Relaxed point defects in Cu2CdSiS4 (Pmn21)

Each is one defect in a periodic cell, named by the atoms that it adds and removes. Nearby atoms may have rearranged, and its site needn't be the most stable one. Unless it was free, the lattice is the bulk crystal's, which may come from another functional.

One Cu vacancy (Cd20Cu39S80Si20, charge -1), relaxed in r2SCAN:
159
Lattice="15.2213 0 0 7.6106 -6.4405 -12.478 7.6106 12.881 -6.239" pbc="T T T"
S 15.225 4.553 -16.632
S 22.832 4.561 -16.625
S 17.37 7.469 -16.487
S 20.737 7.471 -16.43
S 24.941 7.461 -16.43
S 28.348 7.465 -16.43
S 19.02 4.124 -16.192
S 26.634 4.116 -16.191
Si 26.636 2.045 -15.634
Si 19.027 2.057 -15.643
Cd 15.221 2.23 -15.619
Cd 22.83 2.227 -15.614
Cu 13.313 5.295 -15.611
Cu 20.913 5.301 -15.61
Cu 24.747 5.298 -15.601
Cu 17.127 5.366 -15.617
S 11.42 1.879 -13.497
S 19.02 1.89 -13.505
S 19.038 8.325 -13.48
S 26.64 8.321 -13.502
S 13.488 -1.05 -13.306
S 16.907 -1.022 -13.316
S 21.115 -0.989 -13.321
S 24.52 -1.018 -13.306
S 13.521 5.425 -13.322
S 16.914 5.431 -13.322
S 21.136 5.427 -13.321
S 24.533 5.426 -13.316
S 15.219 -4.127 -13.063
S 15.215 2.317 -13.072
S 22.835 2.323 -13.068
S 15.224 8.76 -13.103
S 22.837 8.761 -13.067
S 22.856 -4.104 -13.018
Cu 13.295 -5.28 -12.482
Cu 17.12 -5.295 -12.465
Cu 20.957 -5.278 -12.479
Cd 11.371 -2.338 -12.518
Cd 19.03 -2.223 -12.514
Si 15.205 -2.053 -12.52
Si 22.802 -2.058 -12.531
Cu 9.51 1.138 -12.467
Cu 13.326 1.115 -12.469
Cu 17.116 1.143 -12.474
Cu 20.933 1.157 -12.467
Cd 11.418 4.217 -12.503
Cd 19.022 4.227 -12.51
Si 15.221 4.393 -12.524
Si 22.832 4.395 -12.52
Cu 13.332 7.592 -12.472
Cu 17.119 7.593 -12.467
Cu 20.94 7.587 -12.457
Cu 24.734 7.59 -12.462
S 7.588 -1.856 -10.387
S 15.215 -1.875 -10.383
S 15.219 4.562 -10.386
S 22.832 4.566 -10.383
S 9.716 1.022 -10.191
S 13.116 1.02 -10.192
S 17.325 1.022 -10.199
S 20.725 1.026 -10.196
S 9.718 7.464 -10.188
S 13.114 7.462 -10.196
S 17.327 7.46 -10.19
S 20.735 7.464 -10.184
S 11.415 -2.333 -9.955
S 19.016 -2.322 -9.962
S 11.414 4.12 -9.954
S 19.023 4.124 -9.96
S 11.416 10.561 -9.958
S 19.026 10.559 -9.952
Si 11.395 -4.413 -9.388
Si 19.037 -4.393 -9.402
Cd 7.688 -4.226 -9.44
Cd 15.223 -4.21 -9.374
Cu 9.519 -1.151 -9.373
Cu 13.293 -1.15 -9.364
Cu 17.13 -1.145 -9.368
Cu 20.898 -1.143 -9.362
Si 11.417 2.049 -9.397
Si 19.025 2.053 -9.403
Cd 7.611 2.231 -9.375
Cd 15.221 2.23 -9.375
Cu 9.527 5.299 -9.36
Cu 13.304 5.296 -9.364
Cu 17.134 5.295 -9.361
Cu 20.914 5.295 -9.363
Si 11.418 8.495 -9.389
Si 19.029 8.488 -9.395
Cd 15.22 8.669 -9.375
Cd 22.84 8.682 -9.357
S 11.42 1.88 -7.259
S 19.028 1.877 -7.268
S 11.42 8.339 -7.253
S 19.028 8.317 -7.258
S 5.909 -1.02 -7.082
S 9.308 -1.015 -7.084
S 13.524 -1.016 -7.08
S 16.919 -1.019 -7.085
S 9.311 5.422 -7.075
S 13.524 5.422 -7.077
S 16.92 5.417 -7.075
S 21.128 5.411 -7.078
S 9.281 11.881 -7.078
S 13.517 11.856 -7.08
S 16.918 11.86 -7.079
S 21.128 11.859 -7.079
S 7.617 2.319 -6.832
S 15.222 2.318 -6.833
S 7.596 8.741 -6.82
S 15.226 8.755 -6.831
Cd 11.413 -2.22 -6.263
Cd 19.024 -2.224 -6.262
Si 7.611 -2.057 -6.295
Si 15.221 -2.048 -6.279
Cd 11.418 4.217 -6.255
Si 7.61 4.391 -6.279
Si 15.221 4.387 -6.27
Cd 11.356 10.706 -6.274
Cd 19.029 10.659 -6.263
Si 7.632 10.83 -6.305
Si 15.215 10.83 -6.285
Cu 5.718 1.144 -6.233
Cu 9.512 1.143 -6.222
Cu 13.328 1.144 -6.216
Cu 17.121 1.145 -6.224
Cd 19.022 4.205 -6.242
Cu 9.51 7.591 -6.227
Cu 13.326 7.588 -6.228
Cu 17.122 7.582 -6.222
Cu 20.933 7.57 -6.217
S 7.612 -1.884 -4.155
S 15.229 -1.875 -4.146
S 15.219 4.541 -4.135
S 7.608 4.56 -4.143
S 5.522 1.018 -3.97
S 9.723 1.02 -3.952
S 17.349 1.02 -3.967
S 9.717 7.457 -3.951
S 13.117 7.461 -3.957
S 13.141 1.035 -3.943
S 5.502 7.451 -3.945
S 17.325 7.454 -3.95
S 3.806 4.11 -3.707
S 11.414 4.117 -3.712
Si 11.429 2.044 -3.155
Cu 5.699 -1.145 -3.128
Cu 9.523 -1.144 -3.125
Cu 13.31 -1.143 -3.126
Cu 17.14 -1.138 -3.092
Si 3.831 2.036 -3.126
Cd 7.612 2.224 -3.126
Cu 5.689 5.287 -3.115
Cu 9.524 5.293 -3.121
Cu 13.307 5.294 -3.126
Cu 17.136 5.29 -3.11
Cd 15.272 2.215 -3.046
S 3.753 1.802 -1.038
S 11.418 1.874 -1.02

Cu in place of one Cd atom (Cd19Cu41S80Si20, charge -1), relaxed in r2SCAN:
160
Lattice="15.2213 0 0 7.6106 -6.4405 -12.478 7.6106 12.881 -6.239" pbc="T T T"
S 15.216 4.568 -16.626
S 22.831 4.582 -16.632
S 20.68 7.466 -16.435
S 24.982 7.465 -16.434
S 17.17 7.575 -16.371
S 28.493 7.575 -16.37
S 18.993 4.142 -16.189
S 26.662 4.14 -16.191
Si 19.02 2.067 -15.64
Si 26.643 2.066 -15.641
Cd 15.221 2.243 -15.624
Cd 22.832 2.249 -15.619
Cu 20.902 5.304 -15.612
Cu 24.759 5.306 -15.609
Cu 13.317 5.4 -15.606
Cu 17.112 5.403 -15.604
S 11.416 1.882 -13.504
S 19.03 1.884 -13.504
S 19.015 8.312 -13.5
S 26.65 8.312 -13.502
S 13.517 -1.024 -13.32
S 16.928 -1.025 -13.319
S 21.141 -1.028 -13.297
S 24.526 -1.029 -13.292
S 13.529 5.422 -13.317
S 16.913 5.425 -13.314
S 21.134 5.426 -13.327
S 24.53 5.425 -13.325
S 15.219 8.774 -13.272
S 15.223 -4.122 -13.068
S 22.834 -4.132 -13.087
S 15.223 2.31 -13.078
S 22.831 2.318 -13.076
S 22.832 8.761 -13.086
Cu 13.321 -5.294 -12.464
Cu 17.127 -5.293 -12.465
Cd 11.403 -2.235 -12.476
Cd 19.044 -2.236 -12.476
Si 22.832 -2.079 -12.455
Si 15.223 -2.046 -12.52
Cu 9.505 1.135 -12.477
Cu 13.326 1.139 -12.471
Cu 17.121 1.139 -12.474
Cu 20.939 1.134 -12.471
Cd 11.425 4.223 -12.507
Cd 19.019 4.225 -12.507
Si 15.221 4.387 -12.525
Si 22.831 4.392 -12.528
Cu 13.386 7.6 -12.516
Cu 17.054 7.606 -12.515
Cu 20.935 7.587 -12.482
Cu 24.731 7.588 -12.485
Cu 9.494 -5.316 -12.413
Cu 20.955 -5.314 -12.413
S 15.221 -1.886 -10.384
S 15.218 4.559 -10.384
S 22.83 4.561 -10.39
S 7.61 -2.054 -10.331
S 9.71 1.013 -10.2
S 13.113 1.02 -10.195
S 17.329 1.02 -10.195
S 20.731 1.013 -10.197
S 9.714 7.463 -10.202
S 13.117 7.464 -10.226
S 17.323 7.465 -10.225
S 20.727 7.464 -10.201
S 11.412 4.12 -9.96
S 19.024 4.12 -9.959
S 11.414 10.562 -9.971
S 19.023 10.563 -9.971
S 11.406 -2.31 -9.942
S 19.035 -2.309 -9.942
Si 11.334 -4.393 -9.406
Si 19.108 -4.392 -9.407
Cu 7.615 -4.17 -9.359
Cd 15.222 -4.246 -9.403
Cu 9.479 -1.151 -9.371
Cu 20.963 -1.154 -9.369
Cu 13.305 -1.148 -9.368
Cu 17.137 -1.146 -9.366
Si 11.407 2.046 -9.403
Si 19.035 2.047 -9.403
Cd 7.611 2.222 -9.379
Cd 15.221 2.23 -9.379
Cu 9.523 5.3 -9.37
Cu 13.303 5.306 -9.374
Cu 17.133 5.31 -9.374
Cu 20.915 5.298 -9.371
Si 11.423 8.492 -9.414
Si 19.019 8.493 -9.413
Cd 15.22 8.671 -9.393
Cd 22.831 8.677 -9.377
S 11.416 1.883 -7.264
S 19.03 1.883 -7.263
S 11.422 8.325 -7.272
S 19.025 8.326 -7.272
S 5.919 -1.001 -7.087
S 9.302 -1.002 -7.087
S 13.52 -1.015 -7.083
S 16.924 -1.017 -7.083
S 9.314 5.425 -7.085
S 13.522 5.433 -7.088
S 16.924 5.432 -7.088
S 21.131 5.427 -7.086
S 9.311 11.863 -7.081
S 13.523 11.869 -7.093
S 16.92 11.869 -7.092
S 21.133 11.865 -7.085
S 7.612 2.326 -6.832
S 15.222 2.328 -6.833
S 7.612 8.757 -6.831
S 15.223 8.763 -6.84
Cd 11.39 -2.232 -6.29
Cd 19.055 -2.233 -6.29
Si 7.61 -2.098 -6.338
Si 15.221 -2.047 -6.292
Cd 11.421 4.216 -6.256
Cd 19.025 4.216 -6.256
Si 7.611 4.397 -6.286
Si 15.223 4.404 -6.284
Cd 11.417 10.665 -6.258
Cd 19.028 10.666 -6.26
Si 7.61 10.836 -6.28
Si 15.221 10.839 -6.292
Cu 5.718 1.143 -6.225
Cu 9.507 1.143 -6.228
Cu 13.328 1.144 -6.233
Cu 17.118 1.143 -6.236
Cu 9.512 7.585 -6.237
Cu 13.327 7.59 -6.227
Cu 17.121 7.589 -6.23
Cu 20.935 7.586 -6.232
S 7.608 -1.898 -4.18
S 15.222 -1.876 -4.152
S 15.226 4.584 -4.15
S 7.61 4.568 -4.148
S 5.505 1.028 -3.951
S 9.716 1.028 -3.951
S 13.12 1.023 -3.959
S 17.322 1.023 -3.959
S 5.505 7.463 -3.957
S 9.715 7.463 -3.958
S 13.114 7.473 -3.952
S 17.328 7.473 -3.953
S 3.797 4.122 -3.712
S 11.424 4.122 -3.711
Cu 5.704 -1.146 -3.14
Cu 9.51 -1.144 -3.14
Cu 13.303 -1.144 -3.128
Cu 17.14 -1.141 -3.123
Si 3.799 2.047 -3.148
Si 11.424 2.047 -3.148
Cd 7.611 2.234 -3.131
Cd 15.222 2.253 -3.126
Cu 5.691 5.297 -3.126
Cu 9.53 5.299 -3.125
Cu 13.314 5.31 -3.1
Cu 17.137 5.317 -3.092
S 3.788 1.869 -1.015
S 11.437 1.869 -1.015
